Relaxed structures from a DFT study of the reaction Mo(C6H6)(CO)* → Mo(C6H6)* + CO* on Mo(110) precovered with 8.0 O per nm²

They can include metastable forms and reference structures, such as a clean host or a free molecule. Learned potentials proposed many of the starting structures, and made any amorphous part.

A slab (Mo64O9), relaxed in rev-vdW-DF2 with the first 32 atoms held:
73
Lattice="10.9074 0 0 -3.6358 10.2836 0 0 0 25" pbc="T T F"
Mo 0 0 6
Mo 2.727 0 6
Mo 5.454 0 6
Mo 8.181 0 6
Mo -0.909 2.571 6
Mo 1.818 2.571 6
Mo 4.545 2.571 6
Mo 7.272 2.571 6
Mo -1.818 5.142 6
Mo 0.909 5.142 6
Mo 3.636 5.142 6
Mo 6.363 5.142 6
Mo -2.727 7.713 6
Mo 0 7.713 6
Mo 2.727 7.713 6
Mo 5.454 7.713 6
Mo 0.909 1.285 8.226
Mo 3.636 1.285 8.226
Mo 6.363 1.285 8.226
Mo 9.089 1.285 8.226
Mo 0 3.856 8.226
Mo 2.727 3.856 8.226
Mo 5.454 3.856 8.226
Mo 8.181 3.856 8.226
Mo -0.909 6.427 8.226
Mo 1.818 6.427 8.226
Mo 4.545 6.427 8.226
Mo 7.272 6.427 8.226
Mo -1.818 8.998 8.226
Mo 0.909 8.998 8.226
Mo 3.636 8.998 8.226
Mo 6.363 8.998 8.226
Mo -0.893 2.561 10.45
Mo 7.248 2.61 10.447
Mo 0.891 5.139 10.444
Mo 3.648 5.134 10.449
Mo 6.366 5.146 10.441
Mo 9.061 5.155 10.434
Mo 7.262 10.281 10.438
Mo 2.71 0.005 10.482
Mo 5.431 0.034 10.499
Mo 8.16 0.025 10.464
Mo 1.83 2.567 10.493
Mo 4.53 2.606 10.465
Mo -0.02 7.721 10.5
Mo 2.716 7.71 10.505
Mo 5.459 7.709 10.487
Mo 8.168 7.717 10.479
Mo 9.039 1.27 12.567
Mo 8.206 3.824 12.577
Mo -0.072 3.95 12.582
Mo 6.341 1.219 12.666
Mo 0.77 1.332 12.691
Mo 3.525 1.273 12.735
Mo 2.689 3.926 12.684
Mo 5.437 3.9 12.744
Mo 4.584 6.435 12.664
Mo 7.346 6.423 12.729
Mo -0.822 6.463 12.688
Mo 1.889 6.453 12.685
Mo 3.559 9.011 12.687
Mo 6.268 9.047 12.665
Mo -1.976 9.074 12.711
Mo 0.817 9.073 12.746
O 4.09 2.856 13.841
O 1.225 2.97 13.804
O 5.967 7.44 13.836
O 6.929 4.714 13.851
O -2.186 7.411 13.872
O 0.558 7.37 13.882
O 3.291 7.378 13.87
O -0.581 10.012 13.907
O 2.3 9.982 13.909
